Relaxed structures: amorphous SiO2/HfO2 with an oxide layer of 75% Gd and 25% Ti

Each slab has the added oxide between SiO2 below and HfO2 above. Learned potentials melted, quenched and relaxed it. DFT then relaxed only its middle, for up to 12 steps.

A slab (Gd6Hf24O109Si24Ti2), relaxed in r2SCAN:
165
Lattice="10.5 0 0 0 10.5 0 0 0 29" pbc="T T F"
O 3.533 9.895 5.104
O 1.272 0.677 5.192
O 3.287 2.171 5.16
O 9.991 2.781 5.546
O 3.229 7.18 5.453
Si 2.821 0.724 5.707
O 2.45 4.68 5.67
O 5.011 3.895 5.847
O 9.232 0.253 5.896
Si 0.002 1.269 5.954
O 7.404 2.807 6.003
Si 3.462 3.5 6.066
Si 3.416 8.642 6.134
Si 2.376 6.126 6.364
Si 8.826 3.444 6.474
O 0.836 6.633 6.526
O 8.62 5.064 6.573
Si 6.089 3.212 6.851
O 1.993 8.897 6.93
O 7.237 9.408 7.021
O 4.726 8.61 7.067
Si 8.752 9.887 7.195
O 3.221 0.674 7.313
O 6.768 6.92 7.267
O 9.786 8.64 7.368
O 0.48 1.343 7.513
Si 0.744 7.982 7.457
O 5.498 1.942 7.673
O 3.233 3.182 7.666
Si 7.53 5.58 7.689
Si 6.188 8.374 7.685
O 6.457 4.384 7.902
O 3.021 6.167 7.879
O 9.069 2.975 8.016
Si 3.953 1.817 8.215
O 8.807 0.345 8.514
Si 9.789 1.639 8.573
O 1.08 7.538 8.976
O 8.078 5.893 9.173
O 6.1 8.704 9.249
Si 2.502 6.775 9.306
O 3.99 1.585 9.811
O 10.472 1.677 10.043
O 3.533 7.692 10.082
O 2.157 5.564 10.396
O 10.049 5.162 10.546
Si 8.456 5.23 10.583
O 7.833 3.749 10.779
Si 6.057 8.949 10.808
Si 4.633 1.264 11.283
O 10.433 9.736 11.286
O 5.125 10.18 11.306
Si 10.033 0.807 11.35
Si 0.847 5.555 11.388
O 7.59 8.873 11.398
O 8.429 1.157 11.466
O 5.968 2.143 11.596
O 5.655 7.606 11.749
Si 7.54 2.505 11.78
O 7.987 6.182 11.832
O 0.855 7.138 11.877
Gd 3.423 7.229 12.213
Si 7.275 7.553 12.341
Si 0.582 8.698 12.407
O 3.535 1.452 12.463
O 1.025 4.535 12.584
O 0.19 1.395 12.744
O 2.124 9.14 12.692
O 3.727 5.285 13.227
O 8.069 2.927 13.261
Gd 1.979 2.939 13.594
O 10.161 8.602 13.697
O 7.289 7.76 13.886
O 7.552 0.333 14.144
Gd 3.452 10.29 14.106
Hf 9.289 1.441 14.259
O 3.885 8.093 14.433
Si 4.565 4.81 14.519
O 6.169 4.933 14.486
O 3.888 3.379 14.904
Gd 8.216 4.437 14.965
O 10.426 2.93 15.076
O 2.314 1.198 15.298
O 0.824 6.08 15.314
O 5.031 0.942 15.448
O 9.971 0.206 15.645
Ti 6.793 0.639 15.688
Gd 6.086 7.373 15.659
O 4.265 5.867 15.751
Hf 2.554 7.168 15.78
Gd 9.804 8.09 15.759
O 7.779 2.201 16.018
O 8.206 6.449 15.964
O 1.531 8.759 16.325
O 7.009 9.422 16.557
Hf 0.782 1.239 16.745
Hf 3.778 2.287 16.682
Hf 0.643 4.791 16.862
O 1.916 3.048 16.983
O 8.994 4.251 17.109
O 3.828 7.883 17.31
O 2.305 5.747 17.36
O 4.55 3.871 17.692
O 6.19 6.415 17.706
O 3.7 0.576 17.822
O 10.263 6.34 17.805
O 10.188 2.195 18.046
Hf 4.233 5.934 17.991
O 8.545 0.313 18.14
Hf 8.133 5.875 18.095
O 8.586 8.113 18.086
Si 7.636 9.45 18.128
Hf 8.174 2.548 18.176
Hf 2.595 9.216 18.317
O 0.993 0.078 18.42
O 6.237 1.858 18.598
O 7.22 4.197 18.933
O 6.428 9.55 19.146
O 1.554 7.875 19.21
Hf 5.018 0.429 19.532
Ti 9.991 0.611 19.573
Hf 5.367 3.666 19.614
Hf 10.185 7.559 19.564
O 4.251 5.41 19.843
O 3.707 9.453 19.935
O 8.897 2.04 20.049
O 4.09 2.21 20.047
O 8.954 6.019 19.957
O 9.438 9.383 20.058
O 5.149 0.497 21.646
O 5.15 3.995 21.647
O 5.151 7.496 21.643
O 10.401 0.488 21.66
O 10.403 3.989 21.663
O 10.402 7.491 21.663
O 2.622 0.491 21.842
O 2.625 3.995 21.845
O 2.622 7.494 21.84
O 7.875 0.501 21.853
O 7.876 3.997 21.852
O 7.878 7.499 21.852
Hf 3.742 2.244 22.128
Hf 8.993 2.247 22.147
Hf 3.741 5.746 22.127
Hf 8.993 5.747 22.148
Hf 3.741 9.244 22.125
Hf 8.993 9.25 22.146
Hf 1.16 0.49 23.24
Hf 6.401 0.499 23.235
Hf 1.162 3.991 23.242
Hf 6.403 3.998 23.235
Hf 1.161 7.492 23.242
Hf 6.403 7.499 23.232
O 10.37 2.241 23.616
O 5.111 2.251 23.603
O 10.365 5.74 23.62
O 5.11 5.752 23.601
O 5.11 9.249 23.599
O 10.366 9.248 23.619
O 2.312 2.241 23.659
O 7.553 2.251 23.669
O 2.308 5.745 23.66
O 7.55 5.749 23.664
O 2.309 9.239 23.66
O 7.55 9.25 23.665

A slab (Gd6Hf24O109Si24Ti2), relaxed in r2SCAN:
165
Lattice="10.5 0 0 0 10.5 0 0 0 29" pbc="T T F"
O 6.418 1.572 5.189
O 6.151 4.342 5.215
O 4.098 6.416 5.19
O 1.29 6.825 5.234
O 9.166 7.465 5.335
O 8.534 3.008 5.362
O 7.341 9.453 5.496
O 0.769 2.7 5.761
Si 6.956 3.012 5.758
O 10.021 4.987 5.824
Si 5.498 5.743 5.822
O 6.619 6.899 5.766
O 4.811 10.078 5.754
Si 6.309 0.128 5.949
Si 2.75 7.057 5.929
Si 10.364 6.546 5.965
Si 7.791 7.989 6.049
O 2.642 0.963 6.219
Si 9.867 3.431 6.17
O 2.774 8.665 6.16
Si 3.431 10.082 6.583
Si 2.055 2.389 6.717
O 3.116 3.634 6.738
O 5.06 5.32 7.329
O 2.64 6.227 7.323
O 6.863 2.955 7.392
O 6.517 0.387 7.534
O 10.346 6.828 7.576
O 9.66 3.035 7.744
Si 3.524 4.917 7.682
O 8.091 8.083 7.657
O 3.594 10.123 8.189
O 1.585 2.335 8.275
Si 6.589 1.735 8.419
Si 9.029 7.041 8.496
O 8.13 5.674 8.67
Si 0.254 2.969 9.031
O 5.117 1.907 9.1
O 3.355 4.575 9.216
O 7.656 1.334 9.585
Si 3.196 9.573 9.641
O 0.375 4.396 9.748
O 3.972 8.151 9.848
O 1.605 9.262 9.756
O 9.739 7.673 9.852
O 5.934 4.345 9.954
Si 7.144 5.453 9.994
O 10.473 1.867 10.226
O 6.335 6.875 10.196
Si 4.369 4.43 10.439
Si 4.614 1.658 10.623
Si 0.358 8.666 10.648
O 3.738 0.277 10.669
Si 4.875 7.236 10.825
Si 7.378 0.873 11.113
O 3.929 3.038 11.171
O 8.084 4.986 11.209
O 10.097 9.976 11.233
O 4.211 5.81 11.291
O 6.006 1.659 11.508
Gd 10.285 5.583 11.484
O 7.049 9.816 11.48
Si 10.238 1.077 11.617
O 0.944 7.701 11.801
O 8.611 1.43 12.02
O 5.055 8.15 12.126
O 8.971 7.421 12.559
Si 6.047 9.281 12.645
O 9.926 3.689 12.771
O 0.713 1.229 12.88
Gd 7.646 3.632 13.115
O 5.258 10.441 13.38
Si 7.921 7.207 13.724
O 0.536 5.774 13.812
O 7.177 5.787 13.836
O 6.807 8.477 13.892
Gd 0.287 7.913 14.014
O 6.388 2.255 14.261
Ti 10.459 4.177 14.427
Si 5.333 1.105 14.574
O 3.809 1.56 14.767
Gd 1.736 1.345 14.855
O 3.697 8.309 14.939
O 8.772 4 15.069
O 8.819 7.429 15.092
O 1.318 9.735 15.326
Hf 5.426 8.56 15.72
O 5.792 0.087 15.822
O 0.862 3.222 15.784
Gd 7.902 5.677 16.147
O 1.201 7.217 16.162
Ti 2.389 8.548 16.243
O 5.956 6.796 16.276
O 4.212 8.619 17.527
O 1.744 1.556 17.784
O 9.442 5.671 17.767
O 6.798 8.692 17.896
O 9.749 1.71 18.001
O 7.024 2.159 17.971
Hf 0.628 3.301 17.995
O 1.449 5.201 18.046
O 1.727 8.947 17.993
Gd 5.818 0.285 18.084
O 4.412 2.056 18.053
O 6.898 5.195 18.066
O 9.715 8.843 18.074
O 4.385 5.274 18.195
Hf 0.457 7.03 18.223
Hf 5.721 6.953 18.368
Hf 0.423 0.037 18.464
Hf 5.697 3.586 18.587
Hf 3.086 1.723 19.502
Hf 8.348 1.907 19.499
Hf 2.906 5.216 19.512
Hf 3.129 8.829 19.543
Hf 8.253 8.819 19.477
O 7.335 0.117 19.645
O 1.915 3.376 19.583
Hf 8.399 5.312 19.55
O 1.974 7.074 19.623
O 9.75 3.645 19.734
O 7.218 7.032 19.75
O 1.906 0.038 19.855
O 4.424 10.487 19.884
O 9.741 0.09 20.037
O 7.175 3.613 19.997
O 9.761 7 19.965
O 4.489 7.26 19.96
O 4.372 3.549 20.087
O 3.31 1.826 21.627
O 8.56 1.826 21.63
O 3.31 5.328 21.627
O 8.56 5.327 21.629
O 3.311 8.826 21.626
O 8.561 8.825 21.628
O 0.588 1.823 21.829
O 5.839 1.825 21.825
O 0.588 5.323 21.827
O 5.839 5.325 21.824
O 0.589 8.824 21.826
O 5.839 8.826 21.823
Hf 4.728 0.077 22.111
Hf 9.978 0.072 22.114
Hf 4.727 3.576 22.11
Hf 9.976 3.573 22.115
Hf 4.726 7.075 22.109
Hf 9.976 7.073 22.114
Hf 2.064 1.823 23.214
Hf 7.313 1.824 23.214
Hf 2.064 5.322 23.214
Hf 7.313 5.324 23.214
Hf 2.065 8.822 23.213
Hf 7.312 8.825 23.213
O 0.919 0.072 23.639
O 3.361 0.075 23.583
O 6.168 0.076 23.636
O 8.61 0.074 23.587
O 0.918 3.573 23.642
O 3.359 3.575 23.582
O 6.168 3.576 23.638
O 8.609 3.576 23.588
O 0.92 7.073 23.639
O 3.36 7.076 23.585
O 6.168 7.076 23.636
O 8.609 7.075 23.589

A slab (Gd6Hf24O109Si24Ti2), relaxed in r2SCAN:
165
Lattice="10.5 0 0 0 10.5 0 0 0 29" pbc="T T F"
O 5.259 4.156 5.231
O 2.559 4.74 5.162
O 4.433 6.752 5.176
O 10.474 4.151 5.499
Si 4.066 5.213 5.61
O 2.59 8.597 5.608
O 5.955 1.586 5.716
O 5.133 9.379 5.671
O 7.864 3.404 5.909
O 10.284 9.016 5.887
Si 4.122 8.143 6.015
Si 6.244 3.152 6.096
Si 1.242 4.993 6.114
O 0.971 6.608 6.145
O 7.634 10.082 6.173
Si 6.064 0.06 6.33
Si 1.165 8.214 6.316
Si 9.262 3.897 6.574
Si 8.955 9.348 6.812
O 3.843 5.244 7.209
O 9.126 5.378 7.216
O 8.441 7.936 7.386
O 5.896 3.523 7.642
O 4.256 7.725 7.613
O 1.379 4.453 7.665
O 5.434 0.229 7.83
O 9.848 2.943 7.788
O 1.408 8.662 7.849
O 6.817 6.023 7.989
O 9.446 10.3 8.026
Si 8.358 6.497 8.066
Si 3.867 6.323 8.402
Si 6.134 4.733 8.703
Si 0.545 3.571 8.762
O 7.597 1.171 9.125
O 2.401 6.457 9.118
Si 5.997 0.875 9.24
Si 1.772 7.999 9.282
O 4.816 5.457 9.443
Si 8.993 0.409 9.46
O 8.788 6.464 9.615
O 1.684 2.838 9.671
O 7.368 4.275 9.704
O 10.286 1.277 9.898
O 5.361 2.218 9.93
O 10.195 4.347 9.927
O 3.04 8.563 10.134
O 0.451 8.108 10.181
O 5.675 10.16 10.253
O 2.347 0.393 10.447
Si 8.711 4.999 10.378
Si 1.234 1.527 10.59
O 8.679 10.006 10.768
Si 2.769 9.607 11.35
Gd 2.399 4.788 11.372
Si 5.051 2.585 11.525
O 3.486 2.816 11.658
Si 0.475 7.9 11.835
O 8.622 5.065 11.941
Si 5.61 10.186 11.868
O 0.986 1.697 12.141
O 5.761 3.959 12.103
O 1.112 6.479 12.111
O 5.8 1.274 12.318
O 1.549 9.093 12.292
O 6.757 9.14 12.338
Si 8.393 9.446 12.271
O 4.089 9.759 12.273
O 9.435 8.156 12.385
O 1.172 4.085 13.053
O 3.617 5.262 13.164
Si 0.954 2.539 13.495
Si 5.111 4.626 13.499
O 8.558 10.41 13.54
Gd 8.405 5.705 13.988
O 6.023 5.88 14.065
O 10.03 2.243 14.178
O 5.031 3.285 14.413
Gd 7.6 1.959 14.507
Ti 2.003 5.191 14.553
O 1.994 2.252 14.727
O 0.26 9.31 14.813
O 8.057 3.957 14.957
O 1.551 6.838 15.018
O 7.855 7.765 15.115
O 6.287 0.364 15.367
O 4.496 8.702 15.438
Hf 9.038 9.502 15.472
Gd 2.211 8.974 15.589
O 0.547 4.445 15.682
Hf 5.952 7.359 15.662
O 3.187 4.723 15.812
Hf 3.79 2.783 15.953
Hf 0.121 2.39 16.139
O 8.93 0.933 16.185
O 3.567 0.651 16.506
Ti 5.237 10.236 16.585
O 0.927 0.824 17.039
O 5.705 6.031 17.012
O 5.412 2.81 17.06
Gd 0.778 6.037 17.212
O 9.597 8.698 17.296
O 2.261 7.695 17.37
O 6.165 8.651 17.373
O 2.485 2.854 17.586
O 9.614 2.942 17.791
O 9.227 5.947 18.127
O 6.003 0.527 18.258
Hf 2.452 0.805 18.451
Gd 9.582 0.678 18.648
O 3.84 9.745 18.794
Hf 5.919 2.536 18.888
Hf 5.763 5.811 18.932
O 7.144 4.322 19.009
O 0.843 4.662 19.017
Hf 9.208 7.83 18.979
O 1.189 9.843 19.05
Hf 9.187 4.223 19.162
O 4.385 4.39 19.208
Hf 2.478 8.331 19.185
Hf 6.116 9.3 19.267
O 8.083 9.543 19.342
Hf 2.495 3.686 19.396
O 3.993 1.918 19.591
O 1.035 1.957 19.619
O 7.825 1.969 19.617
O 7.335 7.143 19.573
O 0.63 7.311 19.584
O 4.356 7.272 19.601
O 2.457 0.373 21.197
O 5.955 0.374 21.197
O 9.458 0.373 21.197
O 2.455 5.624 21.195
O 5.957 5.624 21.195
O 9.458 5.624 21.194
O 2.456 2.899 21.389
O 5.957 2.899 21.391
O 9.454 2.899 21.389
O 9.456 8.15 21.389
O 2.455 8.151 21.387
O 5.956 8.15 21.39
Hf 0.705 1.784 21.679
Hf 4.206 1.784 21.68
Hf 7.705 1.785 21.68
Hf 0.705 7.035 21.677
Hf 4.205 7.035 21.677
Hf 7.705 7.035 21.678
Hf 2.456 4.37 22.778
Hf 5.957 4.371 22.779
Hf 9.456 4.371 22.778
Hf 2.456 9.62 22.779
Hf 5.957 9.621 22.78
Hf 9.457 9.62 22.78
O 0.707 0.415 23.154
O 4.206 0.414 23.155
O 7.706 0.413 23.154
O 0.705 3.223 23.201
O 4.206 3.223 23.204
O 7.705 3.223 23.207
O 0.705 5.665 23.152
O 4.205 5.665 23.152
O 7.708 5.664 23.151
O 0.706 8.472 23.203
O 4.205 8.473 23.204
O 7.706 8.472 23.206

A slab (Gd6Hf24O109Si24Ti2), relaxed in r2SCAN:
165
Lattice="10.5 0 0 0 10.5 0 0 0 29" pbc="T T F"
O 8.712 0.802 5.24
O 3.571 0.845 5.407
O 0.924 1.578 5.355
O 3.072 6.178 5.396
O 9.361 3.34 5.482
O 2.744 3.464 5.496
O 6.132 10.405 5.638
O 8.337 8.736 5.682
Si 9.87 1.815 5.82
O 0.664 5.128 5.803
Si 2.43 1.911 5.924
O 8.807 6.131 5.892
O 4.128 8.732 5.866
Si 2.249 4.91 6.045
Si 7.721 10.218 5.984
Si 9.651 4.77 6.226
Si 4.583 10.281 6.165
Si 3.612 7.319 6.452
Si 8.448 7.494 6.722
O 4.711 6.505 7.331
O 9.931 1.533 7.424
O 7.008 7.413 7.416
O 2.352 7.602 7.462
O 2.51 1.845 7.551
O 7.852 10.403 7.596
O 2.392 4.998 7.669
O 4.439 0.126 7.768
O 9.295 4.494 7.799
O 9.434 7.773 8
O 7.606 2.42 8.092
O 6.715 4.896 8.18
Si 6.062 6.389 8.191
Si 8.604 1.15 8.277
Si 2.115 6.365 8.501
Si 3.667 1.329 8.57
Si 7.96 3.932 8.551
O 4.771 2.489 8.946
O 0.663 6.335 9.164
Si 9.953 7.344 9.455
O 3.129 6.475 9.744
O 5.757 6.943 9.712
O 8.912 0.902 9.824
O 2.959 0.717 9.918
O 8.325 3.977 10.134
O 8.702 6.551 10.153
O 5.007 4.626 10.278
Si 4.779 3.057 10.492
Si 4.499 6.123 10.46
O 10.425 8.475 10.508
Si 8.707 5.222 11.112
O 3.278 2.922 11.152
Si 8.402 0.56 11.321
O 7.173 9.991 11.325
Si 2.619 1.419 11.364
O 5.831 2.31 11.441
O 10.133 4.974 11.821
Gd 6.83 7.704 11.942
O 1.179 1.624 11.959
O 4.611 6.612 11.96
Si 10.075 8.818 12.094
O 9.671 10.394 12.109
O 7.494 5.427 12.156
O 8.212 1.833 12.332
O 2.249 5.303 12.51
O 3.586 0.886 12.604
O 8.86 7.92 12.577
Gd 5.85 0.347 12.974
O 4.742 4.146 13.044
Si 0.726 5.178 13.014
O 0.866 8.868 13.089
Gd 6.872 3.506 13.157
O 5.215 8.778 13.16
Ti 3.848 5.634 13.473
Gd 10.24 1.784 13.621
Hf 3.632 2.562 13.845
O 0.451 6.498 13.893
O 0.606 3.866 13.972
O 2.884 7.624 14.198
Si 1.244 7.846 14.305
O 5.364 2.008 14.418
O 7.473 10.248 14.4
O 5.11 6.566 14.514
Si 4.497 8.083 14.452
O 8.496 3.224 14.727
O 2.088 2.039 15.045
O 3.207 4.424 14.969
O 9.89 1.073 15.722
Ti 1.659 3.827 15.663
O 4.71 8.947 15.741
O 0.755 8.348 15.76
Hf 8.122 0.247 16.074
Si 8.007 3.402 16.241
O 6.812 4.466 16.343
O 0.786 5.304 16.251
O 7.248 1.99 16.723
O 9.168 3.521 17.47
O 1.578 3.27 17.567
O 9.319 9.874 17.606
O 6.836 10.194 17.641
O 4.154 6.407 17.679
Hf 0.184 8.308 17.663
Gd 5.35 8.445 17.733
O 4.225 0.02 17.832
Gd 0.457 1.243 17.761
O 4.616 3.157 17.816
O 9.462 6.646 17.831
O 6.75 6.739 17.837
Hf 5.657 5.056 17.866
Hf 5.625 1.399 18.085
Hf 0.409 5.11 18.154
O 1.464 9.757 18.283
O 1.418 6.951 18.46
Hf 3.082 3.176 19.259
O 7.101 4.686 19.265
Hf 8.11 6.724 19.3
O 1.964 1.538 19.435
O 7.105 1.523 19.446
Hf 8.371 3.132 19.413
Hf 3.119 6.495 19.365
Hf 8.184 10.042 19.355
Hf 3.029 10.335 19.371
O 1.923 4.8 19.53
O 7.039 8.473 19.634
O 9.643 1.439 19.652
O 3.962 8.411 19.681
O 4.457 1.474 19.84
O 9.633 4.835 19.804
O 4.449 4.912 19.782
O 9.613 8.457 19.753
O 3.227 3.163 21.433
O 8.481 3.181 21.433
O 3.232 6.652 21.439
O 8.484 6.681 21.431
O 3.226 10.175 21.442
O 8.479 10.17 21.441
O 0.504 3.174 21.635
O 5.756 3.172 21.621
O 0.511 6.675 21.632
O 5.757 6.668 21.622
O 0.505 10.171 21.647
O 5.751 10.173 21.637
Hf 4.635 1.423 21.923
Hf 9.892 1.424 21.925
Hf 4.636 4.918 21.917
Hf 9.891 4.927 21.918
Hf 4.643 8.418 21.921
Hf 9.891 8.421 21.93
Hf 1.975 3.17 23.022
Hf 7.22 3.176 23.013
Hf 1.975 6.666 23.024
Hf 7.225 6.672 23.013
Hf 1.976 10.17 23.031
Hf 7.223 10.174 23.021
O 3.266 1.423 23.399
O 6.073 1.429 23.446
O 8.511 1.43 23.387
O 3.265 4.91 23.393
O 6.07 4.923 23.442
O 8.512 4.931 23.384
O 3.267 8.414 23.387
O 6.076 8.419 23.445
O 8.515 8.423 23.397
O 0.825 1.424 23.456
O 0.822 4.924 23.451
O 0.827 8.416 23.461

A slab (Gd6Hf24O109Si24Ti2), relaxed in r2SCAN:
165
Lattice="10.5 0 0 0 10.5 0 0 0 29" pbc="T T F"
O 4.519 5.859 5.081
O 6.736 7.377 5.22
O 4.384 8.617 5.183
O 4.951 3.143 5.415
O 5.227 0.574 5.617
O 8.844 5.83 5.558
Si 5.155 7.275 5.604
O 8.979 3.137 5.757
O 2.621 10.382 5.87
O 0.638 4.596 6.014
Si 4.517 4.554 6.072
Si 4.161 9.939 6.089
Si 8.043 7.101 6.155
O 9.036 8.365 6.217
O 8.569 0.456 6.263
O 1.422 2.11 6.325
Si 9.541 4.578 6.274
Si 5.426 1.963 6.433
Si 8.461 1.982 6.779
O 3.075 4.313 6.765
Si 1.598 0.597 6.905
Si 1.624 3.633 6.879
O 6.899 2.22 6.998
Si 9.264 9.726 7.053
O 0.322 10.137 7.098
O 5.689 4.797 7.179
O 5.017 7.252 7.23
O 7.51 6.721 7.652
O 4.37 9.854 7.729
O 4.508 1.939 7.786
O 9.303 4.631 7.907
Si 6.006 6.187 7.951
O 9.339 2.092 8.16
O 2.257 0.732 8.384
O 1.1 3.578 8.432
O 8.564 9.489 8.521
Si 3.866 0.668 8.57
Si 10.008 3.449 8.792
O 5.642 6.025 9.485
O 4.284 0.766 10.129
Si 8.81 9.182 10.108
O 10.324 8.545 10.232
O 9.811 3.446 10.385
O 6.619 3.355 10.731
O 7.922 7.901 10.694
Ti 5.694 4.84 10.848
O 8.541 0.005 10.951
O 10.355 5.959 11.025
O 2.058 7.556 11.197
Si 0.427 7.479 11.269
Si 10.201 4.462 11.636
Si 4.009 0.758 11.732
Gd 7.986 1.947 11.724
O 4.189 4.569 11.843
O 2.428 0.372 11.924
O 6.625 5.877 12.074
Si 7.556 7.27 12.136
O 1.131 4.062 12.28
O 4.961 10.149 12.412
O 4.387 2.134 12.501
O 4.439 7.577 12.519
O 9 3.96 12.622
Si 2.842 7.488 12.619
O 0.095 7.909 12.796
O 6.811 8.414 12.989
Si 4.367 3.614 13.148
O 8.626 6.529 13.075
Si 5.263 8.8 13.266
O 2.299 6.191 13.365
Si 2.008 10.357 13.411
O 2.541 8.796 13.581
O 7.147 1.953 13.673
Si 1.716 4.728 13.655
O 0.407 10.261 13.725
Hf 7.633 4.95 13.827
O 3.05 3.856 14.133
O 5.621 4.16 14.08
Si 10.353 8.731 14.146
O 2.829 0.721 14.435
O 0.603 4.725 14.768
O 8.91 8.989 14.766
O 5.122 8.862 14.866
O 7.472 6.24 15.349
Hf 6.613 2.103 15.533
O 8.097 3.713 15.539
O 0.807 8.368 15.471
O 4.605 2.251 15.837
O 3.294 6.69 15.9
O 0.786 1.527 15.963
Gd 6.976 8.506 16.047
O 7.396 0.397 16.08
Ti 2.538 8.231 16.152
Gd 9.614 0.059 16.323
Hf 2.781 1.477 16.254
Gd 0.007 3.529 16.423
Gd 4.144 4.7 16.375
O 3.002 10.016 16.875
Hf 7.544 5.128 17.006
O 2.315 3.512 17.067
O 6.141 3.673 17.269
O 6.002 6.472 17.346
O 9.034 8.685 17.508
O 9.303 1.92 17.687
O 9.398 5.071 17.691
O 2.319 8.006 18.061
O 2.596 1.445 18.414
O 6.234 8.79 18.432
O 6.148 1.374 18.596
O 3.69 5.081 18.639
Hf 2.521 10.031 18.859
Hf 2.504 3.35 19.14
O 0.385 10.271 19.089
O 7.138 5.08 19.215
Hf 6.154 3.205 19.26
Hf 6.102 6.94 19.267
Hf 9.501 8.702 19.348
O 1.234 4.977 19.443
Hf 9.57 1.351 19.499
Hf 2.492 6.546 19.466
Hf 6.108 10.313 19.675
Gd 9.497 4.871 19.847
O 8.258 10.281 19.785
O 4.159 10.073 19.872
O 0.634 2.591 20.015
O 7.956 7.516 20.043
O 0.697 7.634 20.039
O 8.023 2.729 20.083
O 4.326 2.923 20.051
O 4.301 7.364 20.051
O 2.585 1.076 21.676
O 6.077 1.074 21.677
O 9.572 1.074 21.678
O 2.581 6.332 21.651
O 6.074 6.328 21.655
O 9.573 6.329 21.652
O 2.583 8.86 21.849
O 9.581 8.858 21.85
O 2.581 3.603 21.861
O 6.077 3.601 21.871
O 9.577 3.6 21.866
O 6.086 8.857 21.852
Hf 0.832 7.743 22.129
Hf 4.333 7.74 22.131
Hf 7.831 7.739 22.134
Hf 0.83 2.488 22.159
Hf 4.328 2.485 22.163
Hf 7.826 2.487 22.164
Hf 2.58 5.081 23.24
Hf 6.077 5.081 23.247
Hf 9.578 5.081 23.242
Hf 2.584 10.319 23.253
Hf 6.084 10.319 23.256
Hf 9.582 10.318 23.255
O 0.831 1.114 23.628
O 4.33 1.113 23.637
O 7.826 1.115 23.639
O 0.828 6.373 23.601
O 4.326 6.372 23.608
O 7.826 6.373 23.61
O 0.831 3.933 23.676
O 4.325 3.93 23.683
O 7.829 3.933 23.682
O 0.833 9.17 23.667
O 4.335 9.169 23.667
O 7.835 9.17 23.673
